Relaxed crystal structures

Zn3SnO5 (P63/mmc), relaxed in r2SCAN+rVV10:
{"group": "P6_3/mmc", "cell": {"a": 6.453, "c": 6.494}, "sites": [["Zn", "6h", 0.8164, 0.6328, 0.25], ["Sn", "2c", "1/3", "2/3", 0.25], ["O", "4f", "1/3", "2/3", 0.5646], ["O", "6h", 0.1564, 0.3128, 0.25]]}

Zn3SnO5 (Pmma), relaxed in r2SCAN+rVV10:
{"group": "Pmma", "cell": {"a": 13.698, "b": 3.143, "c": 4.853}, "sites": [["Sn", "2a", 0, 0, 0], ["Zn", "4j", 0.1342, 0.5, 0.4535], ["Zn", "2e", 0.25, 0, -0.058], ["O", "4j", 0.0408, 0.5, 0.7552], ["O", "4i", 0.1365, 0, 0.2024], ["O", "2f", 0.25, 0.5, 0.6967]]}

Zn3SnO5 (Pmn21), relaxed in r2SCAN+rVV10:
{"group": "Pmn2_1", "cell": {"a": 3.161, "b": 14.043, "c": 4.743}, "sites": [["Sn", "2a", 0, 0.0843, 0], ["O", "2a", 0.5, 0.0355, 0.2427], ["O", "2a", 0.5, 0.1338, 0.7745], ["O", "2a", 0, 0.2158, 0.2202], ["Zn", "2a", 0.5, 0.2228, 0.4675], ["Zn", "2a", 0, 0.329, -0.04], ["O", "2a", 0.5, 0.3366, 0.7131], ["O", "2a", 0, 0.4413, 0.2104], ["Zn", "2a", 0.5, 0.4469, 0.4588]]}

Zn3SnO5 (Pmn21), relaxed in r2SCAN+rVV10:
{"group": "Pmn2_1", "cell": {"a": 3.185, "b": 57.173, "c": 4.656}, "sites": [["Sn", "2a", 0.5, 0.0211, 0.5067], ["Sn", "2a", 0, 0.0633, 0.0058], ["Sn", "2a", 0.5, 0.1054, 0.5084], ["Sn", "2a", 0, 0.1476, 0], ["O", "2a", 0, 0.0055, 0.302], ["O", "2a", 0, 0.0366, 0.712], ["O", "2a", 0.5, 0.0478, 0.2127], ["O", "2a", 0.5, 0.0783, 0.7971], ["O", "2a", 0, 0.0905, 0.2954], ["O", "2a", 0, 0.1196, 0.7259], ["O", "2a", 0.5, 0.1339, 0.2333], ["O", "2a", 0.5, 0.1604, 0.7797], ["Zn", "2a", 0.5, 0.1822, 0.4708], ["O", "2a", 0, 0.1799, 0.2255], ["Zn", "2a", 0, 0.2082, 0.9661], ["O", "2a", 0.5, 0.2102, 0.7194], ["Zn", "2a", 0.5, 0.2373, 0.4637], ["O", "2a", 0, 0.2363, 0.2149], ["Zn", "2a", 0, 0.2642, 0.9652], ["O", "2a", 0.5, 0.2648, 0.7166], ["Zn", "2a", 0.5, 0.2924, 0.4642], ["O", "2a", 0, 0.292, 0.2154], ["Zn", "2a", 0, 0.3198, 0.9648], ["O", "2a", 0.5, 0.32, 0.716], ["Zn", "2a", 0.5, 0.3477, 0.4644], ["O", "2a", 0, 0.3476, 0.2156], ["Zn", "2a", 0, 0.3753, 0.9646], ["O", "2a", 0.5, 0.3753, 0.7158], ["Zn", "2a", 0.5, 0.403, 0.4645], ["O", "2a", 0, 0.403, 0.2157], ["Zn", "2a", 0, 0.4307, 0.9645], ["O", "2a", 0.5, 0.4307, 0.7157], ["Zn", "2a", 0.5, 0.4584, 0.4645], ["O", "2a", 0, 0.4584, 0.2157], ["Zn", "2a", 0, 0.4861, 0.9645], ["O", "2a", 0.5, 0.4862, 0.7157]]}

Zn3SnO5 (Pbcm), relaxed in r2SCAN+rVV10:
{"group": "Pbcm", "cell": {"a": 5.617, "b": 5.446, "c": 14.008}, "sites": [["Sn", "4c", 0.1411, 0.25, 0], ["O", "8e", 0.1504, 0.9242, 0.0619], ["O", "8e", 0.3286, 0.3555, 0.13], ["Zn", "8e", 0.3472, 0.7158, 0.1387], ["Zn", "4d", 0.1547, 0.2058, 0.25], ["O", "4d", 0.1715, 0.84, 0.25]]}

Zn3SnO5 (Pmma), relaxed in r2SCAN+rVV10:
{"group": "Pmma", "cell": {"a": 22.53, "b": 3.317, "c": 5.715}, "sites": [["Sn", "2a", 0, 0, 0], ["Zn", "2d", 0, 0.5, 0.5], ["O", "4i", 0.0421, 0, 0.3228], ["O", "4j", 0.0458, 0.5, 0.8488], ["Zn", "4i", 0.1278, 0, 0.3233], ["Zn", "4j", 0.1335, 0.5, 0.8423], ["O", "4i", 0.1559, 0, -0.0002], ["O", "4j", 0.158, 0.5, 0.4958], ["Zn", "2e", 0.25, 0, -0.0075], ["Sn", "2f", 0.25, 0.5, 0.5019], ["O", "2e", 0.25, 0, 0.3261], ["O", "2f", 0.25, 0.5, 0.8368]]}

Zn3SnO5 (Pmc21), relaxed in r2SCAN+rVV10:
{"group": "Pmc2_1", "cell": {"a": 3.195, "b": 8.05, "c": 8.145}, "sites": [["Sn", "2a", 0, 0.7675, 0], ["O", "2b", 0.5, 0.6591, 0.1233], ["O", "2b", 0.5, 0.8643, 0.872], ["O", "2a", 0, 0.9588, 0.1636], ["Zn", "2b", 0.5, 0.9065, 0.3039], ["Zn", "2b", 0.5, 0.5421, 0.3354], ["O", "2a", 0, 0.4035, 0.3119], ["Zn", "2a", 0, 0.7822, 0.6251], ["O", "2b", 0.5, 0.7411, 0.482]]}

Zn3SnO5 (Pmn21), relaxed in r2SCAN+rVV10:
{"group": "Pmn2_1", "cell": {"a": 3.144, "b": 13.795, "c": 4.826}, "sites": [["Sn", "2a", 0, 0.1938, 0], ["O", "2a", 0.5, 0.2382, 0.7595], ["O", "2a", 0.5, 0.1488, 0.241], ["O", "2a", 0, 0.3281, 0.2087], ["O", "2a", 0, 0.0605, 0.7897], ["Zn", "2a", 0.5, 0.3309, 0.4587], ["Zn", "2a", 0.5, 0.0561, 0.5413], ["Zn", "2a", 0, 0.4411, 0.9475], ["O", "2a", 0.5, 0.4473, 0.7009]]}

Zn3SnO5 (Pmn21), relaxed in r2SCAN+rVV10:
{"group": "Pmn2_1", "cell": {"a": 3.145, "b": 55.292, "c": 4.818}, "sites": [["Sn", "2a", 0, 0.0484, -0.0001], ["Sn", "2a", 0.5, 0.1453, 0.5], ["Sn", "2a", 0, 0.2422, -0.0004], ["Sn", "2a", 0.5, 0.339, 0.5017], ["O", "2a", 0.5, 0.06, 0.7611], ["O", "2a", 0.5, 0.0369, 0.2388], ["O", "2a", 0, 0.0816, 0.2128], ["O", "2a", 0, 0.0153, 0.787], ["Zn", "2a", 0.5, 0.0831, 0.4607], ["Zn", "2a", 0.5, 0.0138, 0.5391], ["O", "2a", 0, 0.1569, 0.7389], ["O", "2a", 0, 0.1338, 0.2611], ["O", "2a", 0.5, 0.1785, 0.2872], ["O", "2a", 0.5, 0.1122, 0.7128], ["Zn", "2a", 0, 0.18, 0.0393], ["Zn", "2a", 0, 0.1107, 0.9608], ["O", "2a", 0.5, 0.2537, 0.7605], ["O", "2a", 0.5, 0.2307, 0.2389], ["O", "2a", 0, 0.2754, 0.2119], ["O", "2a", 0, 0.209, 0.7872], ["Zn", "2a", 0.5, 0.2767, 0.4599], ["Zn", "2a", 0.5, 0.2076, 0.5392], ["O", "2a", 0, 0.35, 0.7424], ["O", "2a", 0, 0.3278, 0.2602], ["O", "2a", 0.5, 0.3726, 0.2937], ["O", "2a", 0.5, 0.3058, 0.7118], ["Zn", "2a", 0, 0.3731, 0.0435], ["Zn", "2a", 0, 0.3046, 0.9602], ["Zn", "2a", 0.5, 0.401, 0.5542], ["O", "2a", 0, 0.402, 0.8009], ["Zn", "2a", 0, 0.4298, 0.0551], ["O", "2a", 0.5, 0.4292, 0.3033], ["Zn", "2a", 0.5, 0.4575, 0.5547], ["O", "2a", 0, 0.4579, 0.8026], ["Zn", "2a", 0, 0.4861, 0.0549], ["O", "2a", 0.5, 0.4858, 0.303]]}

Zn3SnO5 (Pmn21), relaxed in r2SCAN+rVV10:
{"group": "Pmn2_1", "cell": {"a": 3.145, "b": 27.625, "c": 4.821}, "sites": [["Zn", "2a", 0, 0.0273, 0], ["Zn", "2a", 0, 0.1411, 0.0114], ["Zn", "2a", 0, 0.2783, 0.0942], ["Zn", "2a", 0, 0.5277, 0.0154], ["Zn", "2a", 0, 0.666, 0.0947], ["Zn", "2a", 0, 0.9145, 0.0005], ["Sn", "2a", 0, 0.4031, 0.055], ["Sn", "2a", 0, 0.7906, 0.0529], ["O", "2a", 0, 0.0831, 0.2538], ["O", "2a", 0, 0.1873, 0.3123], ["O", "2a", 0, 0.2319, 0.7942], ["O", "2a", 0, 0.3366, 0.8428], ["O", "2a", 0, 0.4695, 0.2674], ["O", "2a", 0, 0.5739, 0.3158], ["O", "2a", 0, 0.6198, 0.7942], ["O", "2a", 0, 0.7241, 0.8426], ["O", "2a", 0, 0.8578, 0.2612], ["O", "2a", 0, 0.9709, 0.2519]]}
